Relaxed surfaces of CoTi3W6 (P4/mmm)

Miller indices refer to the conventional cell with roughly a = 3.1 Å, c = 15.5 Å. A slab's termination, or an adsorbate's site, needn't be the most stable one. Unless it was free, the lattice is the bulk crystal's, which may come from another functional.

A (001) slab (1 Co, 3 Ti and 6 W atoms, net moment 0.5 μB), relaxed in r2SCAN with the first 4 atoms held:
10
Lattice="3.1306 0 0 0 3.1306 0 0 0 28.9983" pbc="T T F"
W 1.565 1.565 12.021
W 0 0 13.606
Ti 1.565 1.565 15.229
W 0 0 16.851
Co 0 0 7.583
Ti 1.565 1.565 8.777
W 0 0 10.462
W 1.565 1.565 18.422
W 0 0 20.038
Ti 1.565 1.565 21.548

A (001) slab (2 Co, 6 Ti and 12 W atoms, net moment 1 μB), relaxed in r2SCAN:
20
Lattice="3.1306 0 0 0 6.2612 0 0 0 30.4575" pbc="T T F"
Co 0 0 7.624
Ti 1.565 1.513 8.81
Ti 1.565 4.748 8.81
W 0 3.131 10.433
W 0 0 10.452
W 1.565 1.569 12.023
W 1.565 4.692 12.023
W 0 0 13.604
W 0 3.131 13.604
Ti 1.565 1.565 15.229
Ti 1.565 4.696 15.229
W 0 0 16.853
W 0 3.131 16.854
W 1.565 1.562 18.435
W 1.565 4.7 18.435
W 0 0 20.024
W 0 3.131 20.006
Ti 1.565 1.618 21.648
Ti 1.565 4.643 21.648
Co 0 3.131 22.833

A (110) slab (5 Co, 15 Ti and 30 W atoms, net moment 2.1 μB), relaxed in r2SCAN:
50
Lattice="4.4273 0 0 0 15.7175 0 0 0 23.5946" pbc="T T F"
Ti 0 7.859 7.297
Ti 0 1.517 7.445
W 2.214 3.197 7.439
W 0 4.702 7.416
W 2.214 6.253 7.367
W 2.214 9.464 7.367
W 0 11.016 7.416
W 2.214 12.52 7.439
Ti 0 14.201 7.445
Co 2.214 0 7.639
Co 0 0 9.596
Ti 2.214 1.47 9.601
W 0 3.104 9.582
W 2.214 4.678 9.573
W 0 6.256 9.552
Ti 2.214 7.859 9.565
W 0 9.461 9.552
W 2.214 11.04 9.573
W 0 12.614 9.582
Ti 2.214 14.247 9.601
Co 2.214 0 11.797
Ti 0 1.469 11.797
W 2.214 3.104 11.797
W 0 4.682 11.797
W 2.214 6.268 11.797
Ti 0 7.859 11.797
W 2.214 9.449 11.797
W 0 11.036 11.797
W 2.214 12.614 11.797
Ti 0 14.249 11.797
Co 0 0 13.998
Ti 2.214 1.47 13.994
W 0 3.104 14.013
W 2.214 4.678 14.022
W 0 6.256 14.042
Ti 2.214 7.859 14.03
W 0 9.461 14.042
W 2.214 11.04 14.022
W 0 12.614 14.013
Ti 2.214 14.247 13.994
Co 2.214 0 15.956
Ti 0 1.517 16.15
Ti 0 14.201 16.15
W 2.214 3.197 16.156
W 0 4.702 16.179
W 2.214 6.253 16.227
W 2.214 9.464 16.227
W 0 11.016 16.179
W 2.214 12.52 16.156
Ti 0 7.859 16.298

A (105) slab (5 Co, 15 Ti and 30 W atoms, net moment 1.1 μB), relaxed in r2SCAN:
50
Lattice="3.1306 0 0 0 22.1823 0 0 0 23.7717" pbc="T T F"
W 0 6.591 7.432
Ti 1.565 8.899 7.406
W 0 2.228 7.474
W 1.565 4.455 7.498
W 0 11.232 7.469
W 1.565 13.436 7.549
W 0 15.553 7.511
Ti 1.565 22.036 7.473
Ti 1.565 17.787 7.588
Co 0 19.89 7.771
W 1.565 2.196 9.637
W 0 4.438 9.641
Ti 1.565 6.695 9.65
W 0 8.937 9.63
W 1.565 11.172 9.65
W 0 13.402 9.696
Co 0 17.737 9.69
Ti 1.565 19.876 9.656
W 0 22.157 9.669
Ti 1.565 15.646 9.753
Ti 1.565 17.685 11.836
W 0 2.202 11.876
Ti 1.565 4.464 11.886
W 0 6.725 11.896
W 1.565 8.953 11.878
W 0 11.169 11.873
Ti 1.565 13.425 11.936
Co 0 15.555 11.886
W 0 19.941 11.899
W 1.565 22.157 11.893
Ti 1.565 15.464 14.018
Ti 1.565 2.233 14.122
W 0 4.49 14.131
W 1.565 6.732 14.134
W 0 8.953 14.103
Ti 1.565 11.235 14.115
Co 0 13.373 14.081
W 0 17.709 14.075
W 1.565 19.938 14.121
W 0 22.173 14.141
Co 0 11.22 16
Ti 1.565 13.323 16.184
W 1.565 17.674 16.223
W 0 2.337 16.34
W 1.565 4.473 16.274
W 0 6.699 16.298
Ti 1.565 9.074 16.298
W 0 15.557 16.261
W 0 19.878 16.302
Ti 1.565 0.028 16.366
